Relaxed structures: I-43m Li3NbO4(100) on Fd-3m ZnAl2O4(100)

1 cell of Li3NbO4(100) on 2 of ZnAl2O4(100), with [001] along [001]; the film is strained by −3.6% and −3.6% in the plane and +3.9% along its normal. The learned potential PET-MAD placed the film on the substrate, for up to three pairs of terminations. DFT then relaxed up to 6 Å on each side of the interface, with the rest of the substrate held and the rest of the film rigid, and the same atoms of each slab alone.

The interface (36 Al, 60 Li, 20 Nb, 152 O and 18 Zn atoms), relaxed in r2SCAN+rVV10:
286
Lattice="5.7 5.7 0 -5.7 5.7 0 0 0 53.76" pbc="T T F"
O 1.256 3.025 6.582
O 1.256 8.725 6.582
O -1.605 4.468 7.091
O 4.095 4.468 7.091
Al -0.073 3.745 7.257
Al -0.073 9.445 7.257
Zn -2.972 3.066 7.723
Zn 2.728 3.066 7.723
O -0.095 1.133 8.76
Al -1.513 5.597 8.819
Al 4.187 5.597 8.819
O -0.095 6.833 8.76
O 0.087 4.39 8.916
O -2.906 6.961 8.903
O 2.794 6.961 8.903
O 0.087 10.09 8.916
O -2.988 4.457 9.147
O 2.712 4.457 9.147
Al -4.361 5.763 9.13
Al 1.339 5.763 9.13
Zn -0.001 2.673 9.966
Zn -0.001 8.373 9.966
O -1.617 5.708 10.823
O 4.083 5.708 10.823
O -4.143 5.772 10.934
O 1.557 5.772 10.934
Al -2.835 7.148 10.948
Al 2.865 7.148 10.948
Al -2.876 4.289 10.985
Al 2.824 4.289 10.985
O 1.567 2.847 11.093
O -1.588 2.855 11.075
O 1.567 8.547 11.093
O -1.588 8.555 11.075
Zn -0.071 5.702 11.994
Zn 5.629 5.702 11.994
O -2.85 4.113 12.875
O 2.85 4.113 12.875
O -2.85 7.287 12.875
O 2.85 7.287 12.875
Al -1.425 2.85 12.989
Al 1.425 2.85 12.989
Al -1.425 8.55 12.989
Al 1.425 8.55 12.989
O 0 1.587 13.104
O 0 4.113 13.104
O 0 7.287 13.104
O 0 9.813 13.104
Zn -2.85 5.7 13.997
Zn 2.85 5.7 13.997
O -1.263 2.85 14.89
O 1.263 2.85 14.89
O -1.263 8.55 14.89
O 1.263 8.55 14.89
Al 0 1.425 15.005
Al 0 4.275 15.005
Al 0 7.125 15.005
Al 0 9.975 15.005
O -4.437 5.7 15.119
O -1.263 5.7 15.119
O 1.263 5.7 15.119
O 4.437 5.7 15.119
Zn -2.85 2.85 16.012
Zn 2.85 2.85 16.012
O 0 1.263 16.905
O 0 4.437 16.905
O 0 6.963 16.905
O 0 10.137 16.905
Al -4.275 5.7 17.02
Al -1.425 5.7 17.02
Al 1.425 5.7 17.02
Al 4.275 5.7 17.02
O -2.85 4.437 17.134
O 2.85 4.437 17.134
O -2.85 6.963 17.134
O 2.85 6.963 17.134
Zn 0 2.85 18.028
Zn 0 8.55 18.028
O -4.113 5.7 18.921
O -1.587 5.7 18.921
O 1.587 5.7 18.921
O 4.113 5.7 18.921
Al -2.85 4.275 19.035
Al 2.85 4.275 19.035
Al -2.85 7.125 19.035
Al 2.85 7.125 19.035
O -1.587 2.85 19.15
O 1.587 2.85 19.15
O -1.587 8.55 19.15
O 1.587 8.55 19.15
Zn -0.002 5.703 20.012
Zn 5.698 5.697 20.013
Al 1.442 2.85 21.05
Al -1.437 2.85 21.045
O -2.854 4.13 20.962
O 2.845 4.128 20.959
O -2.855 7.271 20.959
O 2.846 7.271 20.961
Al -1.428 8.55 21.042
O 0.028 1.592 21.105
O 0.029 4.108 21.105
O 0.04 7.291 21.112
Al 1.449 8.55 21.062
O 0.04 9.809 21.112
Zn -2.857 5.706 22.188
Zn 2.844 5.694 22.186
Al -0.046 1.397 22.944
O -1.248 2.85 22.941
Al -0.046 4.304 22.944
O -1.23 8.549 22.916
O 1.188 2.85 22.974
O -1.159 5.692 23.023
O 4.542 5.708 23.022
Al -0.05 7.097 22.956
O 1.213 8.55 23.009
Al -0.051 10.002 22.957
O -4.492 5.685 23.456
O 1.21 5.715 23.454
Zn 2.847 2.848 24.119
Zn -2.832 2.849 24.191
Al -3.614 5.711 25.142
Al 2.089 5.687 25.138
O 3.045 4.316 25.156
O -2.661 7.084 25.162
O -2.675 4.296 25.308
O 3.026 7.102 25.308
O -4.365 5.593 26.767
O 1.334 5.805 26.761
Li 2.95 4.077 27.024
Li -2.755 7.316 27.032
Li 0.031 1.296 27.443
O -1.584 2.847 27.438
Li 0.035 4.404 27.443
Li -0.138 7.08 27.355
O 1.462 8.548 27.402
Li -0.137 10.02 27.364
Nb -2.86 4.365 27.513
O -1.53 5.663 27.51
O 4.168 5.732 27.51
Nb 2.838 7.03 27.513
O 1.387 2.85 27.587
O -1.427 8.547 27.632
Nb 1.208 2.849 29.44
O -2.994 4.323 29.402
O 2.705 7.073 29.402
Nb -1.303 8.548 29.488
O -0.021 1.442 29.615
O -0.021 4.255 29.616
Li -1.443 5.643 29.619
Li 4.255 5.752 29.619
O -0.094 7.146 29.674
Li 1.4 8.548 29.651
O -0.093 9.951 29.67
Li -1.542 2.846 29.756
O 2.78 4.191 29.787
Li -4.456 5.618 29.849
O -2.92 7.205 29.785
Li 1.243 5.779 29.852
Li -2.936 4.222 31.572
Li 2.762 7.174 31.571
Li -0.154 1.331 31.716
O 1.427 2.848 31.672
Li -0.154 4.363 31.717
Li -0.017 7.032 31.747
O -1.576 8.548 31.695
Li -0.016 10.065 31.746
O -4.324 5.728 31.79
O -1.545 5.723 31.768
O 1.376 5.667 31.792
O 4.155 5.672 31.768
O -1.522 2.846 31.923
O 1.366 8.549 31.938
Nb 2.775 4.447 31.986
Nb -2.925 6.948 31.985
Nb -1.331 2.847 33.807
Nb 1.169 8.549 33.805
O 2.772 4.259 33.854
O -2.934 7.138 33.851
O -0.115 1.454 34.009
O -0.112 4.239 34.006
Li 1.239 5.634 34.047
Li 4.297 5.628 34.047
Li -4.455 5.764 34.047
Li -1.4 5.759 34.048
O -0.05 7.158 34.008
O -0.047 9.941 34.008
O -2.926 4.192 34.111
O 2.764 7.203 34.113
Li 1.384 2.85 34.199
Li -1.545 8.544 34.198
Li 2.773 4.231 35.932
Li -2.933 7.16 35.931
O -1.588 2.843 36.018
O 1.424 8.555 36.019
Li -0.017 1.316 36.084
Li -0.013 4.373 36.085
O -4.319 5.668 36.123
O -1.538 5.664 36.12
O 1.374 5.733 36.121
O 4.16 5.729 36.121
Li -0.149 7.022 36.085
Li -0.144 10.077 36.085
O 1.36 2.85 36.277
Nb -2.93 4.448 36.326
Nb 2.768 6.946 36.323
O -1.52 8.545 36.278
Nb 1.169 2.848 38.147
Nb -1.331 8.547 38.149
O -2.928 4.259 38.197
O 2.767 7.138 38.194
O -0.112 9.939 38.349
O -0.05 1.458 38.35
O -0.047 4.241 38.35
Li -4.461 5.634 38.39
Li -1.403 5.628 38.389
Li 1.246 5.764 38.39
Li 4.3 5.759 38.391
O -0.115 7.155 38.352
Li -1.545 2.844 38.541
O 2.774 4.192 38.454
O -2.937 7.203 38.456
Li 1.384 8.55 38.541
Li -2.927 4.231 40.275
Li 2.767 7.16 40.273
Li -0.149 1.322 40.428
O 1.424 2.855 40.362
Li -0.144 4.377 40.428
Li -0.017 7.016 40.427
O -1.588 8.543 40.361
Li -0.013 10.073 40.428
O -4.326 5.733 40.464
O -1.54 5.729 40.464
O 1.381 5.668 40.466
O 4.162 5.664 40.462
O -1.52 2.845 40.62
O 1.36 8.55 40.619
Nb 2.77 4.448 40.669
Nb -2.932 6.946 40.666
Nb -1.331 2.847 42.492
O 2.772 4.259 42.539
O -2.934 7.138 42.537
Nb 1.169 8.549 42.49
O -0.11 1.455 42.686
O -0.11 4.24 42.687
Li 1.243 5.638 42.733
Li 4.295 5.638 42.733
Li -4.456 5.755 42.731
Li -1.406 5.753 42.736
O -0.052 7.156 42.686
O -0.053 9.939 42.684
O -2.932 4.19 42.787
O 2.77 7.206 42.786
Li 1.377 2.847 42.862
Li -1.537 8.545 42.862
Li 2.767 4.234 44.575
Li -2.934 7.159 44.58
Li -0.02 1.313 44.736
O -1.588 2.849 44.699
Li -0.022 4.379 44.739
Li -0.141 7.014 44.74
O 1.423 8.549 44.7
Li -0.143 10.081 44.736
O -4.329 5.674 44.798
O -1.536 5.674 44.798
O 1.373 5.722 44.799
O 4.166 5.723 44.798
O 1.328 2.846 44.935
O -1.491 8.551 44.934
Nb -2.933 4.459 45.008
Nb 2.768 6.937 45.008
Nb 1.223 2.849 46.798
Nb -1.389 8.55 46.797
O -2.934 4.269 46.862
O 2.768 7.127 46.862
O -0.005 1.475 47.148
Li -1.519 2.849 47.147
O -0.008 4.224 47.139
Li -4.453 5.649 47.112
Li -1.41 5.652 47.106
Li 1.251 5.743 47.115
Li 4.289 5.745 47.116
O -0.158 7.176 47.14
Li 1.356 8.547 47.143
O -0.16 9.925 47.145
O 2.764 4.133 47.191
O -2.932 7.263 47.18

The strained slab of I-43m Li3NbO4(100) alone (60 Li, 20 Nb and 80 O atoms), relaxed in r2SCAN+rVV10:
160
Lattice="5.7 5.7 0 -5.7 5.7 0 0 0 33.6" pbc="T T F"
O -1.683 2.845 6.817
O 1.463 8.547 6.82
Li -0.062 1.328 6.903
Li 2.74 4.262 6.863
Li -0.061 4.366 6.9
O -4.334 5.619 6.887
O -1.585 5.618 6.883
O 1.366 5.775 6.883
O 4.114 5.774 6.887
Li -0.16 7.026 6.903
Li -2.961 7.131 6.864
Li -0.159 10.067 6.906
O 1.319 2.847 7.16
Nb -2.96 4.389 7.23
Nb 2.74 7.004 7.23
O -1.539 8.546 7.159
Nb 1.133 2.847 9.011
Nb -1.355 8.546 9.011
O -2.959 4.28 9.093
O 2.739 7.114 9.093
O -0.085 1.454 9.229
O -0.085 4.24 9.23
O -0.136 7.154 9.229
O -0.135 9.94 9.228
O 2.74 4.194 9.323
Li -4.49 5.637 9.284
Li -1.43 5.636 9.288
Li 1.209 5.757 9.287
Li 4.269 5.757 9.285
O -2.961 7.2 9.323
Li 1.348 8.547 9.45
Li -1.569 2.846 9.453
O 1.395 2.848 11.242
Li -2.96 4.243 11.169
Li 2.738 7.152 11.168
O -1.615 8.547 11.241
Li -0.172 1.322 11.3
Li -0.171 4.371 11.3
O -4.351 5.73 11.342
O -1.57 5.73 11.344
O 1.349 5.664 11.344
O 4.13 5.664 11.343
Li -0.05 7.023 11.298
Li -0.049 10.072 11.296
O -1.554 2.846 11.498
Nb 2.74 4.441 11.545
Nb -2.961 6.953 11.544
O 1.333 8.548 11.496
Nb -1.361 2.847 13.368
O 2.742 4.259 13.416
O -2.963 7.138 13.413
Nb 1.139 8.549 13.367
O -0.145 1.455 13.571
O -0.142 4.239 13.568
Li 1.209 5.634 13.609
Li 4.267 5.628 13.609
Li -4.485 5.764 13.609
Li -1.43 5.759 13.61
O -0.08 7.159 13.569
O -0.077 9.941 13.569
O -2.956 4.192 13.673
O 2.734 7.203 13.675
Li 1.354 2.85 13.761
Li -1.575 8.545 13.76
Li 2.743 4.231 15.494
Li -2.963 7.16 15.492
Li -0.047 1.316 15.646
O -1.617 2.843 15.58
Li -0.043 4.373 15.647
Li -0.179 7.022 15.647
O 1.394 8.555 15.581
Li -0.174 10.077 15.648
O -4.349 5.668 15.685
O -1.568 5.664 15.681
O 1.344 5.733 15.683
O 4.13 5.729 15.683
O 1.33 2.851 15.839
O -1.55 8.545 15.84
Nb -2.96 4.448 15.888
Nb 2.739 6.946 15.885
Nb 1.139 2.849 17.709
Nb -1.361 8.547 17.711
O -2.958 4.259 17.759
O 2.737 7.138 17.756
O -0.08 1.458 17.912
O -0.077 4.241 17.912
O -0.145 7.155 17.913
O -0.142 9.939 17.911
O 2.744 4.192 18.016
Li -4.491 5.634 17.952
Li -1.433 5.628 17.951
Li 1.216 5.764 17.952
Li 4.27 5.759 17.953
O -2.966 7.203 18.018
Li -1.575 2.845 18.103
Li 1.354 8.55 18.103
Li -2.957 4.231 19.837
Li 2.737 7.16 19.835
O 1.394 2.855 19.924
O -1.618 8.543 19.923
Li -0.179 1.323 19.99
Li -0.174 4.377 19.99
O -4.356 5.733 20.026
O -1.57 5.729 20.026
O 1.351 5.668 20.027
O 4.132 5.664 20.024
Li -0.047 7.016 19.989
Li -0.043 10.073 19.99
O -1.55 2.845 20.182
Nb 2.74 4.448 20.231
Nb -2.962 6.946 20.228
O 1.33 8.551 20.181
Nb -1.361 2.847 22.054
O 2.742 4.259 22.101
O -2.963 7.138 22.099
Nb 1.139 8.549 22.052
O -0.14 1.455 22.248
O -0.14 4.24 22.248
O -0.082 7.157 22.248
O -0.083 9.94 22.246
O -2.962 4.19 22.349
Li 1.213 5.638 22.294
Li 4.265 5.638 22.294
Li -4.486 5.755 22.293
Li -1.436 5.753 22.298
O 2.74 7.207 22.348
Li 1.347 2.847 22.424
Li -1.567 8.545 22.424
Li 2.737 4.235 24.137
Li -2.964 7.159 24.142
Li -0.05 1.313 24.298
O -1.617 2.849 24.261
Li -0.053 4.379 24.301
Li -0.171 7.014 24.302
O 1.393 8.549 24.262
Li -0.173 10.081 24.298
O -4.359 5.674 24.36
O -1.566 5.674 24.36
O 1.343 5.722 24.361
O 4.136 5.724 24.36
O 1.298 2.846 24.497
O -1.521 8.551 24.496
Nb -2.963 4.46 24.57
Nb 2.739 6.937 24.57
Nb 1.193 2.849 26.36
O -2.964 4.269 26.424
O 2.738 7.127 26.424
Nb -1.419 8.55 26.359
O -0.035 1.475 26.709
Li -1.549 2.849 26.709
O -0.038 4.224 26.701
Li -4.483 5.649 26.674
Li -1.44 5.652 26.668
Li 1.221 5.743 26.677
Li 4.26 5.745 26.678
O -0.188 7.177 26.701
O -2.962 7.263 26.742
Li 1.326 8.547 26.705
O -0.19 9.925 26.707
O 2.734 4.133 26.753

The interface (36 Al, 60 Li, 20 Nb, 152 O and 18 Zn atoms), relaxed in r2SCAN+rVV10:
286
Lattice="5.7 5.7 0 -5.7 5.7 0 0 0 53.76" pbc="T T F"
O 1.222 3.282 6.513
O 1.222 8.982 6.513
O -1.501 5.044 7.005
O 4.199 5.044 7.005
Al -0.114 4.091 7.094
Al -0.114 9.791 7.094
Zn 2.373 2.898 7.901
Zn 2.373 8.599 7.901
Al -1.512 5.674 8.727
Al 4.188 5.674 8.727
O -0.05 1.139 8.808
O -0.05 6.839 8.808
O 0.074 4.367 8.868
O -2.944 6.97 8.934
O 2.756 6.97 8.934
O 0.074 10.068 8.868
O -2.965 4.435 9.095
O 2.735 4.435 9.095
Al -4.379 5.715 9.154
Al 1.321 5.715 9.154
Zn -0.014 2.701 9.936
Zn -0.014 8.401 9.936
O -1.62 5.708 10.797
O 4.08 5.708 10.797
O -4.125 5.733 10.942
O 1.575 5.733 10.942
Al -2.848 4.278 10.96
Al 2.852 4.278 10.96
Al -2.834 7.133 10.959
Al 2.866 7.133 10.959
O -1.586 2.848 11.059
O 1.579 2.838 11.068
O -1.586 8.548 11.059
O 1.579 8.538 11.068
Zn -0.079 5.7 11.974
Zn 5.621 5.7 11.974
O -2.85 4.113 12.858
O 2.85 4.113 12.858
O -2.85 7.287 12.858
O 2.85 7.287 12.858
Al -1.425 2.85 12.973
Al 1.425 2.85 12.973
Al -1.425 8.55 12.973
Al 1.425 8.55 12.973
O 0 1.587 13.087
O 0 4.113 13.087
O 0 7.287 13.087
O 0 9.813 13.087
Zn -2.85 5.7 13.98
Zn 2.85 5.7 13.98
O -1.263 2.85 14.874
O 1.263 2.85 14.874
O -1.263 8.55 14.874
O 1.263 8.55 14.874
Al 0 1.425 14.988
Al 0 4.275 14.988
Al 0 7.125 14.988
Al 0 9.975 14.988
O -4.437 5.7 15.103
O -1.263 5.7 15.103
O 1.263 5.7 15.103
O 4.437 5.7 15.103
Zn -2.85 2.85 15.996
Zn 2.85 2.85 15.996
O 0 1.263 16.889
O 0 4.437 16.889
O 0 6.963 16.889
O 0 10.137 16.889
Al -4.275 5.7 17.003
Al -1.425 5.7 17.003
Al 1.425 5.7 17.003
Al 4.275 5.7 17.003
O -2.85 4.437 17.118
O 2.85 4.437 17.118
O -2.85 6.963 17.118
O 2.85 6.963 17.118
Zn 0 2.85 18.011
Zn 0 8.55 18.011
O -4.113 5.7 18.904
O -1.587 5.7 18.904
O 1.587 5.7 18.904
O 4.113 5.7 18.904
Al -2.85 4.275 19.019
Al 2.85 4.275 19.019
Al -2.85 7.125 19.019
Al 2.85 7.125 19.019
O -1.587 2.85 19.133
O 1.587 2.85 19.133
O -1.587 8.55 19.133
O 1.587 8.55 19.133
Zn -0.002 5.626 20.017
Zn -0.003 11.329 20.014
O -2.849 4.117 20.934
O 2.853 4.115 20.936
O -2.845 7.276 20.932
O 2.858 7.273 20.931
Al -1.423 2.858 21.026
Al 1.43 2.856 21.033
O -0.005 7.28 21.04
Al -1.423 8.563 21.027
Al 1.425 8.559 21.025
O 0.003 1.575 21.053
O 0.005 4.083 21.191
O 0.003 9.793 21.191
Zn -2.801 5.673 22.098
Zn 2.91 5.671 22.107
Al 0.001 1.318 22.844
Al 0.006 7.017 22.832
O 1.27 2.745 22.923
O 1.26 8.456 22.892
O -1.256 2.765 22.978
O -1.256 8.465 22.987
O -1.18 5.698 23.11
O 4.533 5.686 23.132
Al -0.02 4.235 23.222
O 1.28 5.72 23.239
Al -0.011 9.921 23.238
O -4.403 5.756 23.294
Zn -2.836 7.968 23.936
Zn 2.856 8 23.914
O 0.304 4.222 24.987
O 0.363 9.886 24.999
Al -4.254 5.515 25.22
Al 1.418 5.544 25.196
O 2.402 6.951 25.311
O -3.113 6.841 25.36
Li 0.006 9.513 26.847
Li -0.057 3.838 26.863
O 1.533 5.281 27.02
O -4.207 5.435 27.054
Li 2.928 6.981 27.083
O -1.598 8.34 27.238
O 4.242 5.326 27.506
O -1.418 5.487 27.463
Nb -2.774 6.758 27.522
O 1.535 2.598 27.574
Li -2.85 3.928 27.553
Li -0.066 0.946 27.666
O -1.417 2.566 27.697
Li 0.172 6.578 27.699
O 1.393 8.244 27.739
Nb 2.878 4.105 27.795
O -2.861 6.803 29.434
Nb -1.243 2.577 29.55
O 2.828 4.037 29.645
Nb 1.231 8.277 29.576
O -0.034 1.147 29.726
Li 1.466 2.519 29.737
Li -1.376 5.471 29.716
O 0.035 6.829 29.743
O -2.862 3.921 29.818
O -0.034 3.943 29.847
Li 4.383 5.348 29.832
Li -4.352 5.481 29.887
O 2.846 6.929 29.923
O 0.004 9.633 29.867
Li 1.284 5.324 30.017
Li -1.472 8.215 30.031
Li 2.833 3.944 31.736
Li -2.873 6.869 31.727
Li 0.071 1.057 31.836
O -1.509 2.578 31.796
O 1.508 8.275 31.812
Li 0.048 4.06 31.857
O -4.231 5.39 31.884
O -1.475 5.387 31.886
O 1.454 5.447 31.934
O 4.244 5.453 31.913
Li -0.077 6.727 31.865
Li -0.063 9.791 31.862
O 1.443 2.556 32.066
Nb -2.847 4.156 32.113
Nb 2.855 6.673 32.105
O -1.454 8.251 32.059
Nb 1.247 2.571 33.932
Nb -1.253 8.27 33.934
O -2.85 3.981 33.981
O 2.845 6.86 33.978
O 0.028 1.181 34.135
O 0.032 3.963 34.135
O -0.037 6.877 34.136
O -0.034 9.661 34.133
O 2.852 3.914 34.238
Li -1.325 5.35 34.174
Li -4.383 5.356 34.174
Li 1.324 5.486 34.174
Li 4.379 5.482 34.175
O -2.858 6.926 34.24
Li -1.467 2.567 34.325
Li 1.463 8.272 34.326
O 1.503 2.577 36.146
Li -2.849 3.954 36.059
Li 2.845 6.883 36.058
O -1.509 8.265 36.145
Li -0.071 1.045 36.212
Li -0.066 4.099 36.213
O 1.459 5.39 36.25
O 4.24 5.386 36.247
O -4.248 5.455 36.248
O -1.462 5.452 36.248
Li 0.061 6.738 36.211
Li 0.065 9.795 36.212
O -1.442 2.568 36.405
O 1.438 8.273 36.404
Nb 2.849 4.171 36.453
Nb -2.853 6.668 36.45
Nb -1.253 2.57 38.276
O 2.85 3.981 38.324
O -2.855 6.86 38.321
Nb 1.247 8.271 38.274
O -0.037 1.177 38.479
O -0.034 3.961 38.476
Li 4.375 5.35 38.517
Li 1.317 5.356 38.517
Li -4.376 5.486 38.517
Li -1.321 5.482 38.518
O 0.028 6.881 38.477
O 0.032 9.664 38.477
O -2.848 3.914 38.581
O 2.842 6.926 38.583
Li 1.463 2.572 38.669
Li -1.467 8.267 38.668
Li 2.851 3.954 40.402
Li -2.855 6.883 40.4
O -1.509 2.565 40.488
O 1.503 8.277 40.489
Li 0.061 1.038 40.554
Li 0.065 4.095 40.555
O -4.241 5.39 40.593
O -1.46 5.386 40.589
O 1.452 5.455 40.591
O 4.238 5.452 40.591
Li -0.071 6.745 40.555
Li -0.066 9.799 40.555
O 1.438 2.573 40.746
O -1.442 8.268 40.748
Nb -2.851 4.171 40.796
Nb 2.847 6.668 40.793
Nb 1.247 2.571 42.617
Nb -1.253 8.27 42.619
O -2.85 3.981 42.666
O 2.845 6.86 42.664
O 0.026 1.179 42.813
O 0.025 3.962 42.812
O -0.032 6.878 42.813
O -0.032 9.662 42.814
O 2.846 3.912 42.914
Li -4.379 5.361 42.86
Li -1.327 5.361 42.86
Li 1.322 5.477 42.859
Li 4.372 5.476 42.863
O -2.852 6.929 42.913
Li -1.459 2.567 42.989
Li 1.455 8.269 42.989
Li -2.855 3.957 44.702
Li 2.845 6.881 44.707
O 1.501 2.571 44.827
O -1.509 8.271 44.827
Li -0.062 1.036 44.867
Li -0.065 4.103 44.863
O -4.249 5.444 44.926
O -1.456 5.446 44.925
O 1.449 5.396 44.925
O 4.242 5.396 44.925
Li 0.058 6.736 44.863
Li 0.056 9.801 44.867
O -1.412 2.573 45.062
Nb 2.846 4.182 45.135
Nb -2.853 6.66 45.135
O 1.407 8.269 45.062
Nb -1.311 2.572 46.925
Nb 1.302 8.271 46.925
O 2.844 3.992 46.989
O -2.854 6.85 46.989
Li 1.325 5.371 47.239
Li 4.369 5.375 47.233
Li -4.371 5.465 47.242
Li -1.332 5.467 47.243
O -0.08 1.199 47.267
Li 1.435 2.57 47.27
O -2.857 3.855 47.318
O -0.081 3.947 47.272
O 0.073 6.897 47.275
O 2.847 6.986 47.307
Li -1.44 8.271 47.274
O 0.07 9.646 47.266
